Relaxed structures: amorphous Hf65Al27Si8 oxide

A learned potential made each cell by melting and quenching, and DFT then relaxed it at 0 K.

A cell of the glass, with its volume free (Al10Hf23O67Si3), relaxed in r2SCAN+rVV10:
103
Lattice="10.626 0 0 0 10.626 0 0 0 10.626" pbc="T T T"
O 3.884 4.69 0.042
O 6.431 6.115 0.05
O 3.023 2.106 0.062
O 2.608 7.646 0.241
O 2.775 10.282 0.397
Al 7.249 3.349 0.498
O 7.271 1.596 0.626
O 8.689 4.403 0.552
Hf 1.025 9.166 0.668
O 1.252 5.058 0.757
O 5.063 0.295 0.891
Hf 7.034 7.742 1.042
O 7.684 9.836 1.136
O 9.67 1.636 1.275
Hf 4.046 8.855 1.398
Si 6.59 0.359 1.463
Al 3.48 1.096 1.459
Hf 10.348 3.938 1.656
O 6.298 3.949 1.813
O 0.032 7.739 1.808
Hf 4.302 4.494 2.003
Hf 1.795 6.515 2.064
O 3.929 6.713 2.251
O 2.26 8.629 2.406
O 4.155 2.486 2.466
O 0.779 10.567 2.48
Si 10.474 1.258 2.614
O 7.875 6.61 2.64
O 5.743 8.629 2.616
O 0.706 2.622 2.91
O 3.504 0.146 3.008
O 2.567 4.62 2.986
O 6.47 0.52 3.097
O 0.065 5.506 3.1
O 8.854 3.666 3.213
Hf 7.219 4.796 3.439
Hf 9.616 7.319 3.545
O 5.236 5.158 3.726
Al 2.054 9.863 3.716
O 9.426 1.009 3.838
Hf 4.979 1.604 4.085
O 1.993 6.678 4.128
O 8.44 8.944 4.094
O 6.728 2.823 4.391
Hf 4.103 6.664 4.392
Hf 6.503 9.443 4.4
O 0.371 8.652 4.585
Hf 1.401 4.694 4.735
O 3.108 8.64 4.846
Hf 8.863 2.64 5.06
O 5.832 7.64 5.2
O 1.722 0.19 5.302
O 4.985 10.534 5.325
O 9.049 6.632 5.388
Hf 9.73 10.145 5.364
O 7.151 5.046 5.505
O 10.11 4.114 5.605
O 3.293 5.295 5.647
Al 1.529 7.67 5.569
O 4.649 2.636 5.723
O 7.696 0.017 5.846
O 2.063 3.093 5.836
Al 6.224 3.591 6.069
O 10.129 1.404 6.21
O 0.847 6.155 6.221
Hf 7.332 6.92 6.528
Hf 3.337 9.915 6.461
Al 1.263 1.681 6.581
Al 3.577 3.753 6.642
O 7.63 2.679 6.743
Al 9.916 5.553 6.741
O 2.182 8.316 7.108
O 9.874 9.408 7.14
O 5.148 4.49 7.166
O 2.576 0.829 7.543
Hf 7.485 0.885 7.727
O 6.765 8.507 7.689
O 9.123 6.8 7.895
O 0.859 2.608 8.123
O 6.827 5.917 8.128
O 9.539 4.417 8.296
O 4.201 9.696 8.335
O 5.709 1.263 8.396
O 3.542 3.12 8.414
O 2.019 5.366 8.608
O 4.39 6.967 8.638
Hf 2.349 7.236 8.84
Al 5.387 8.445 8.78
Si 10.113 2.979 8.872
Hf 9.388 8.745 8.92
Hf 3.872 1.1 9.061
O 8.947 1.873 9.092
Hf 5.187 5.045 9.08
O 8.007 10.265 9.221
Hf 8.208 5.631 9.515
O 0.628 8.14 9.469
O 6.74 3.842 9.554
Hf 2.118 3.799 9.827
O 0.201 3.212 10.329
O 8.568 7.475 10.377
O 10.172 10.145 10.388
Al 8.816 0.647 10.575
O 5.464 8.519 10.556

A cell of the glass, with its volume free (Al10Hf23O67Si3), relaxed in r2SCAN+rVV10:
103
Lattice="10.9206 0 0 0 10.9206 0 0 0 10.9206" pbc="T T T"
Al 0.783 7.393 0.302
O 2.021 6.147 0.393
O 2.068 8.817 0.522
Al 5.926 3.529 0.725
O 9.368 2.825 0.846
O 10.536 10.796 0.914
Al 9.273 1.028 1.036
O 7.993 9.043 1.023
O 4.87 2.216 1.149
O 5.704 5.216 1.089
Hf 8.811 7.156 1.168
O 4.941 7.975 1.293
O 6.209 10.75 1.349
O 10.653 7.949 1.658
O 7.118 3.098 2.056
Si 8.729 3.574 2.115
O 8.463 5.17 2.064
Hf 3.078 8.595 2.228
Al 6.679 5.606 2.479
Hf 6.299 8.958 2.482
O 8.549 0.865 2.649
O 7.285 7.193 2.595
Hf 10.474 9.771 2.609
Hf 6.399 1.164 2.839
O 2.562 6.908 2.918
O 3.004 3.927 2.988
O 1.492 9.676 3.041
O 4.404 9.849 3.131
O 9.559 3.217 3.445
O 2.64 1.222 3.464
O 8.947 8.97 3.641
Al 2.448 5.412 3.733
Si 3.359 2.601 3.833
O 5.034 2.361 3.94
O 5.833 5.172 3.917
O 6.617 10.4 4.042
O 10.74 0.347 4.093
Al 9.254 1.46 4.325
Al 1.679 0.012 4.359
O 5.441 7.911 4.454
O 7.465 2.099 4.598
O 0.963 5.092 4.688
Al 5.054 6.33 5.099
Hf 6.372 3.638 5.166
O 3.372 5.868 5.22
O 2.745 9.604 5.219
Hf 4.817 9.708 5.192
Hf 10.127 4.239 5.262
O 3.015 2.96 5.386
Hf 8.27 9.333 5.424
O 10.201 2.374 5.708
O 8.171 4.692 5.659
O 8.671 0.416 5.825
O 1.528 0.671 6.07
O 7.775 7.574 6.142
O 5.736 5.278 6.415
O 10.111 9.498 6.472
O 6.515 9.968 6.508
O 4.415 0.448 6.726
Hf 1.885 5.45 6.666
Al 2.536 8.729 6.734
Hf 10.607 0.698 6.894
O 1.544 7.347 6.903
O 4.317 8.521 6.914
Hf 2.947 1.927 7.036
O 6.056 2.803 6.996
O 10.864 4.811 7.009
Hf 6.97 0.939 7.056
Hf 7.64 6.011 7.285
O 3.317 4.21 7.481
O 8.637 1.613 8.013
O 1.187 2.124 8.011
O 9.385 6.859 8.083
O 2.51 9.722 8.215
Hf 5.101 4.227 8.307
Hf 10.009 8.772 8.339
Hf 4.627 9.954 8.394
O 8.449 4.518 8.526
O 6.112 6.014 8.657
O 10.905 10.687 8.689
O 6.207 0.326 8.849
O 4.08 2.303 8.869
O 1.492 5.417 8.891
Hf 10.308 5.327 9.001
O 8.368 9.387 9.082
Hf 8.427 2.765 9.583
O 10.394 3.356 9.638
Al 0.996 2.568 9.678
O 0.446 8.338 9.725
O 5.62 8.737 9.691
O 4.077 5.328 9.873
O 6.467 3.389 9.982
Hf 1.55 10.134 9.974
O 3.68 10.725 10.144
Si 2.479 5.142 10.184
Hf 7.118 10.116 10.396
O 2.27 3.537 10.501
Hf 5.6 6.806 10.507
O 8.157 0.954 10.626
O 1.571 1.184 10.597
Hf 3.568 1.71 10.652
O 7.51 6.734 10.692
O 10.25 6.216 10.809

A cell of the glass, with its volume free (Al8Hf23O64Si3), relaxed in r2SCAN+rVV10:
98
Lattice="10.6174 0 0 0 10.6174 0 0 0 10.6174" pbc="T T T"
O 9.996 3.165 0.011
Hf 0.123 5.055 0.12
O 1.427 1.216 0.469
Si 7.18 8.188 0.464
Hf 3.664 3.497 0.595
O 3.753 5.523 0.61
O 4.091 1.426 0.798
O 6.549 6.717 0.832
O 1.268 7.39 0.946
O 8.834 5.384 1.162
O 10.459 9.933 1.257
O 2.565 9.964 1.528
O 7.965 1.537 1.626
Si 1.142 0.169 1.659
O 3.989 7.661 1.815
O 7.542 8.961 1.855
O 0.582 5.222 2.061
Hf 2.505 6.296 2.126
Al 9.328 9.084 2.229
O 4.949 3.153 2.264
Al 5.028 1.358 2.416
O 5.28 10.156 2.397
Al 3.81 9.215 2.554
O 2.791 4.226 2.65
O 1.118 0.82 3.106
O 9.771 7.647 3.109
Hf 8.869 5.795 3.16
Al 6.909 10.059 3.233
O 10.303 2.925 3.325
O 8.803 10.394 3.332
Hf 8.53 2.07 3.461
O 7.835 3.955 3.679
O 6.429 1.151 3.816
O 3.783 1.446 3.842
Al 3.907 3.344 3.783
Hf 1.009 4.222 3.827
O 1.947 6.39 4.022
O 3.258 9.144 4.214
O 7.362 6.352 4.347
O 10.202 5.452 4.655
Hf 1.956 0.333 4.801
O 7.107 9.201 4.801
O 5.303 3.4 4.925
O 0.546 9.479 4.924
O 2.454 3.367 5.022
Hf 0.566 7.392 5.158
O 8.785 1.253 5.335
Hf 9.127 9.812 5.297
Hf 6.987 4.548 5.479
Hf 5.116 1.392 5.561
O 9.259 7.871 5.773
Al 3.7 8.87 5.96
O 3.582 0.063 6.13
O 5.527 6.023 6.125
Hf 7.048 7.546 6.079
O 1.006 1.47 6.164
O 8.863 3.599 6.201
O 2.35 7.855 6.471
O 0.584 6.216 6.83
O 5.257 8.643 6.801
O 7.959 5.904 6.866
O 6.333 0.767 7.025
Hf 9.59 1.842 7.128
O 4.255 2.462 7.097
Hf 2.272 2.822 7.111
O 9.593 10.382 7.166
O 6.361 3.848 7.347
O 2.748 4.789 7.344
Hf 9.669 5.056 7.28
Hf 4.751 5.083 7.745
Al 2.159 6.474 7.675
O 7.735 8.68 7.767
O 0.319 3.328 7.972
O 8.039 2.218 8.349
Hf 6.14 9.775 8.289
Hf 5.95 2.329 8.535
O 3.768 6.728 8.508
O 2.233 1.597 8.825
Hf 9.305 9.615 8.992
O 4.821 0.507 9.107
O 9.237 5.335 9.233
O 5.978 5.973 9.173
O 10.101 1.014 9.282
O 1.3 6.49 9.306
O 4.534 3.598 9.408
O 0.563 9.02 9.362
O 7.64 0.029 9.637
Al 0.78 2.29 9.774
O 3.03 8.672 9.934
Hf 3.114 0.248 10.107
Si 1.516 7.952 10.06
O 5.905 8.745 10.172
O 6.971 3.298 10.281
Hf 7.501 5.212 10.259
Hf 4.597 7.104 10.322
O 8.597 8.105 10.328
Hf 8.474 1.842 10.371
O 1.753 3.788 10.467

A cell of the glass, with its volume free (Al10Hf23O65Si2), relaxed in r2SCAN+rVV10:
100
Lattice="10.5316 0 0 0 10.5316 0 0 0 10.5316" pbc="T T T"
O 0.602 8.399 0.078
O 7.933 1.5 0.254
O 10.398 0.318 0.453
Hf 1.52 1.793 0.479
O 3.821 1.736 0.577
O 8.064 8.904 0.635
O 2.054 3.778 0.728
O 6.047 3.209 0.868
O 5.934 7.1 0.865
Si 0.712 9.603 1.145
Hf 10.307 4.479 1.181
Al 6.275 9.509 1.207
O 2.111 10.453 1.202
Hf 4.111 3.762 1.309
O 6.034 0.749 1.617
O 9.373 6.507 1.571
O 4.527 9.319 1.634
Hf 3.825 7.45 1.841
Al 7.304 2.107 1.926
O 8.636 3.487 2.154
O 1.968 7.649 2.329
Hf 3.877 0.582 2.384
O 0.72 2.601 2.435
O 4.168 5.454 2.443
Hf 7.567 7.166 2.385
O 10.407 9.198 2.471
O 8.487 0.945 2.908
O 3.276 2.672 2.896
O 6.853 8.944 2.925
O 0.711 5.084 2.995
Hf 0.308 7.125 3.165
O 6.721 5.662 3.309
O 6.423 2.744 3.504
Hf 9.675 2.408 3.589
Al 1.888 3.663 3.614
O 4.608 7.695 3.743
O 2.51 10.504 3.688
O 8.915 7.655 3.855
Hf 9.013 9.753 4.037
O 5.033 0.37 4.12
Al 7.21 4.194 4.115
Hf 4.772 5.837 4.464
O 3.009 4.644 4.62
O 10.267 0.745 4.749
O 8.809 3.91 4.719
O 0.822 8.275 4.78
Al 5.829 1.725 4.851
Hf 5.687 9.086 4.902
O 0.7 3.151 5.111
O 7.4 10.167 5.099
Hf 2.13 9.731 5.369
O 6.192 4.646 5.554
O 6.252 7.305 5.669
O 7.148 1.973 6.001
O 0.869 5.867 5.986
O 3.894 9.046 5.959
Al 0.397 1.674 6.106
O 4.666 2.311 6.101
O 3.742 6.422 6.133
Al 2.492 5.192 6.223
O 9.422 9.404 6.231
Hf 9.893 4.548 6.332
O 8.98 6.382 6.318
O 1.879 0.891 6.486
Hf 10.484 7.765 6.646
Hf 8.096 0.347 7.027
Hf 7.119 6.242 7.077
O 9.631 1.975 7.228
Al 3.31 7.728 7.219
O 1.749 8.574 7.216
O 6.249 9.9 7.233
Hf 6.126 3.306 7.277
O 2.705 3.868 7.329
O 8.064 4.321 7.461
Hf 3.32 1.869 7.608
O 5.662 5.235 8.099
O 0.119 4.186 8.154
O 2.452 6.34 8.32
O 4.711 8.072 8.333
O 3.979 0.117 8.372
O 7.228 2.091 8.547
Si 5.226 9.644 8.455
O 10.363 7.272 8.587
O 4.821 2.678 8.721
O 8.721 10.199 8.749
O 7.374 7.086 8.898
Hf 8.986 3.191 9.023
O 1.991 2.238 9.122
Hf 1.982 4.408 9.212
Hf 5.064 6.461 9.64
Al 1.575 7.229 9.683
O 5.921 9.986 9.909
Hf 9.055 7.036 10.012
Hf 5.836 1.619 10.144
O 3.97 4.855 10.118
O 8.812 4.958 10.129
O 0.825 5.749 10.395
O 3.286 7.394 10.419
Al 8.741 10.476 10.435
O 10.36 2.882 10.452

A cell of the glass, with its volume free (Al10Hf23O67Si3), relaxed in r2SCAN+rVV10:
103
Lattice="10.6755 0 0 0 10.6755 0 0 0 10.6755" pbc="T T T"
O 3.602 4.229 0.229
O 6.245 4.394 0.236
O 1.011 4.624 0.188
O 8.937 4.907 0.217
O 10.002 7.385 0.322
Hf 3.485 10.669 0.435
O 4.579 6.476 0.588
O 10.104 10.298 0.806
O 1.938 1.606 0.865
Al 8.356 6.58 0.888
Hf 0.822 8.679 0.948
O 9.429 2.55 1.113
Hf 2.486 5.877 1.127
O 5.372 9.74 1.21
O 6.882 2.092 1.391
Hf 8.403 0.729 1.586
Hf 10.207 4.265 1.82
O 2.456 7.731 1.82
O 4.187 1.326 1.883
O 6.734 7.288 2.045
O 2.418 10.089 2.125
O 9.123 5.99 2.399
O 8.303 9.497 2.439
O 0.958 5.682 2.627
Hf 2.334 1.428 2.845
O 3.535 5.366 2.8
Hf 5.557 2.313 2.956
O 1.042 3.05 2.965
O 0.376 8.383 2.991
Hf 6.33 9.171 2.982
O 6.072 4.247 3.078
Hf 5.414 6.055 3.118
O 6.515 0.471 3.352
O 9.074 1.134 3.401
O 4.557 8.154 3.411
Al 10.239 6.822 3.461
O 9.432 3.806 3.7
Hf 2.683 8.666 3.665
O 0.714 0.456 3.755
Hf 9.781 9.766 3.921
O 3.53 2.801 3.954
Hf 2.17 4.823 4.249
O 8.943 7.767 4.36
Hf 10.475 2.157 4.472
O 2.201 7.024 4.807
O 2.983 10.473 4.789
O 5.726 2.081 4.972
O 0.009 5.899 5.039
O 5.84 6.397 5.048
O 6.63 9.154 4.994
Al 9.416 4.623 5.226
Hf 6.92 0.502 5.524
O 1.342 3.498 5.456
Al 4.369 3.093 5.626
O 3.69 4.799 5.615
O 8.981 10.593 5.576
Hf 7.484 7.452 5.732
O 0.272 8.869 5.675
Al 0.864 7.222 5.996
O 9.691 3.127 6.136
Si 2.566 0.489 6.208
O 8.267 5.466 6.192
O 1.055 1.105 6.336
O 3.652 1.726 6.62
O 7.557 1.919 6.817
O 5.523 3.775 6.922
Al 9.824 9.64 6.941
Hf 4.762 6.018 6.972
O 8.514 8.448 7.157
Hf 0.743 3.022 7.342
O 3.521 7.473 7.347
O 5.935 10.648 7.261
O 6.467 7.047 7.53
O 3.04 10.26 7.5
Si 6.625 2.886 7.679
O 0.963 6.959 7.73
Al 8.674 5.049 7.85
Al 4.486 0.79 8.012
O 9.022 0.075 8.125
O 10.301 4.483 8.247
O 2.298 3.797 8.258
O 0.411 9.488 8.257
Hf 2.313 8.542 8.542
O 7.62 3.851 8.566
Al 7.687 7.795 8.642
Al 7.316 0.315 8.672
O 8.992 6.543 8.669
O 6.028 1.837 8.823
O 4.773 5.431 8.87
O 0.643 1.945 9.115
Hf 0.121 6.097 9.442
O 6.942 9.345 9.385
O 3.625 1.316 9.525
Hf 10.416 0.258 9.577
O 4.006 9.057 9.765
Hf 2.318 2.887 10.02
O 8.265 1.129 10.105
O 1.765 7.193 10.179
O 1.689 9.908 10.247
O 7.223 7.066 10.267
Si 4.925 5.084 10.398
Hf 7.797 3.186 10.608
Hf 5.626 8.248 10.63

A cell of the glass, with its volume free (Al10Hf23O67Si3), relaxed in r2SCAN+rVV10:
103
Lattice="10.7178 0 0 0 10.7178 0 0 0 10.7178" pbc="T T T"
Hf 8.696 4.791 0.067
O 8.271 8.233 0.072
Hf 6.939 9.727 0.085
Hf 6.246 2.502 0.376
O 6.637 4.497 0.498
O 5.862 7.298 0.481
O 2.3 7.074 0.56
O 0.426 8.871 0.63
Hf 3.004 1.745 0.865
O 10.507 3.781 1.209
O 3.919 8.929 1.36
Hf 9.6 7.652 1.521
O 4.794 1.47 1.704
O 8.443 5.974 1.718
Hf 6.284 5.897 1.913
O 6.415 10.092 1.934
O 4.492 4.971 2.014
Hf 2.023 8.642 2.015
O 7.275 2.139 2.12
O 2.157 2.625 2.455
Al 5.157 9.048 2.586
O 0.518 7.447 2.795
O 10.408 1.6 2.938
Al 0.422 3.401 2.938
O 8.752 8.626 2.975
O 1.836 10.386 2.986
Al 8.702 2.042 3.181
O 5.715 7.508 3.153
Hf 3.524 4.028 3.319
Hf 5.804 1.083 3.402
O 1.564 4.865 3.395
O 9.347 3.69 3.654
O 2.84 7.874 3.74
O 6.742 5.181 3.844
O 4.692 10.129 3.916
O 4.915 2.757 4.101
O 7.674 1.03 4.269
Hf 0.91 0.774 4.404
Hf 1.342 6.533 4.486
Al 9.075 7.9 4.467
O 10.013 6.392 4.745
O 4.169 5.2 4.86
O 1.117 2.766 4.951
Hf 8.454 4.814 5.038
Hf 5.628 6.62 4.952
Hf 3.134 9.293 5.236
O 7.682 7.067 5.298
O 2.867 0.705 5.405
O 1.044 9.744 5.534
O 9.866 0.864 5.625
O 7.265 3.211 5.809
O 4.931 8.266 5.86
O 9.283 8.824 5.947
Hf 5.291 3.723 6.138
O 1.39 5.109 6.055
Si 1.769 3.52 6.228
O 2.346 7.534 6.157
Hf 7.785 1.252 6.293
O 3.319 2.926 6.288
O 5.361 1.567 6.403
O 9.53 4.202 6.564
O 6.276 5.547 6.646
Si 3.777 1.209 6.71
O 6.909 10.251 6.682
Al 8.312 7.673 6.828
Hf 10.364 10.18 7
O 3.778 10.15 7.237
O 3.791 5.088 7.411
Al 2.991 6.654 7.53
Hf 5.605 9.134 7.632
O 9.496 6.735 7.685
O 1.417 3.432 7.813
Hf 0.011 5.147 7.754
O 8.94 0.894 7.991
O 1.079 0.064 8.248
O 7.311 8.057 8.192
O 3.363 1.49 8.308
O 5.511 3.626 8.297
O 4.559 7.337 8.288
O 1.589 6.324 8.592
Hf 5.842 5.593 8.685
O 10.034 8.977 8.789
Al 2.743 10.476 8.833
Hf 3.402 3.695 8.903
Al 8.875 7.472 9.283
O 2.431 8.715 9.318
O 7.807 5.856 9.373
O 10.294 4.204 9.481
O 5.241 9.441 9.631
Al 8.575 1.344 9.673
O 4.194 5.451 9.895
O 6.766 0.899 9.967
Al 1.155 7.434 9.951
Hf 0.122 10.388 10.08
O 10.489 1.707 10.176
O 8.147 2.929 10.232
O 10.213 6.667 10.345
O 4.335 2.738 10.446
O 1.945 3.211 10.435
Hf 4.057 7.615 10.383
Si 0.332 3.181 10.496
O 2.202 0.246 10.577
O 8.896 10.634 10.69
